Relaxed structures: Zn0.1875Cd0.8125Se/MgS0.1875Se0.8125 on InP(001)

Each layer is strained to the substrate's lattice, and an alloy is one quasirandom cell.

A superlattice of the two layers (Cd20Mg24S5Se43Zn4), relaxed in r2SCAN:
96
Lattice="8.3226 0 0 0 8.3226 0 0 0 36.2648" pbc="T T T"
Cd 0.018 4.1 0.648
Zn 0.009 0.061 0.697
Cd 4.168 0.005 0.824
Cd 4.146 4.155 0.782
Se 1.935 0.021 2.232
Se 6.402 0.022 2.228
Se 2.033 4.157 2.333
Se 6.291 4.158 2.301
Cd 1.993 2.058 3.912
Cd 6.331 2.069 3.897
Cd 1.981 6.28 3.882
Cd 6.344 6.271 3.869
Se 4.165 2.08 5.384
Se 4.166 6.254 5.351
Se 8.318 2.088 5.645
Se 8.319 6.251 5.634
Zn 8.318 0.005 6.988
Cd 4.161 4.177 6.974
Zn 8.321 4.173 6.995
Cd 4.16 8.317 6.973
Se 1.969 0.002 8.436
Se 6.349 0.002 8.437
Se 1.965 4.167 8.46
Se 6.355 4.167 8.46
Cd 2.003 2.07 10.067
Cd 6.317 2.07 10.066
Cd 2.003 6.259 10.07
Cd 6.316 6.26 10.069
Se 4.161 2.089 11.576
Se 4.161 6.238 11.576
Se 8.32 1.975 11.786
Se 8.32 6.349 11.786
Cd 4.159 0.002 13.185
Cd 4.172 4.163 13.196
Cd 8.311 4.163 13.263
Zn 8.32 8.321 13.253
Se 1.988 8.319 14.698
Se 6.33 8.319 14.7
Se 2.104 4.166 14.819
Se 6.217 4.165 14.85
Cd 2.068 2.046 16.364
Cd 6.25 2.028 16.386
Cd 2.078 6.278 16.38
Cd 6.241 6.294 16.4
Se 4.15 2.045 17.985
Se 0.008 2.057 18.003
Se 0.007 6.264 18.011
Se 4.15 6.277 18.017
Mg 4.166 4.146 19.436
Mg 8.317 4.159 19.443
Mg 0.064 0.002 19.511
Mg 4.095 0.017 19.531
S 2.068 0.016 20.935
Se 6.252 0.016 20.928
Se 2.076 4.144 20.92
Se 6.246 4.141 20.943
Mg 2.077 6.299 22.31
Mg 2.017 2.022 22.373
Mg 6.245 6.253 22.39
Mg 6.307 2.064 22.454
S 0.027 2.055 23.834
Se 4.136 2.055 23.822
Se 0.026 6.264 23.836
Se 4.135 6.265 23.827
Mg 0.014 4.097 25.215
Mg 4.098 0.002 25.341
Mg 0.065 0.059 25.29
Mg 4.152 4.157 25.268
S 2.07 0.007 26.731
Se 6.254 0.005 26.725
Se 2.069 4.151 26.731
Se 6.257 4.151 26.723
Mg 2.086 2.018 28.15
Mg 2.078 6.301 28.136
Mg 6.238 2.072 28.222
Mg 6.243 6.245 28.21
Se 0.025 2.057 29.658
Se 4.137 2.067 29.676
Se 4.136 6.249 29.677
Se 0.025 6.256 29.658
Mg 0.019 4.156 31.112
Mg 4.095 0.004 31.189
Mg 4.145 4.15 31.165
Mg 0.064 8.318 31.167
S 2.068 0.008 32.588
Se 6.252 0.008 32.576
Se 2.053 4.139 32.65
Se 6.272 4.137 32.618
Mg 2.063 6.322 34.001
Mg 2.003 1.982 34.063
Mg 6.326 2.046 34.114
Mg 6.263 6.255 34.051
Se 4.151 2.065 35.447
S 0.017 1.942 35.526
Se 4.149 6.255 35.458
Se 0.016 6.366 35.534
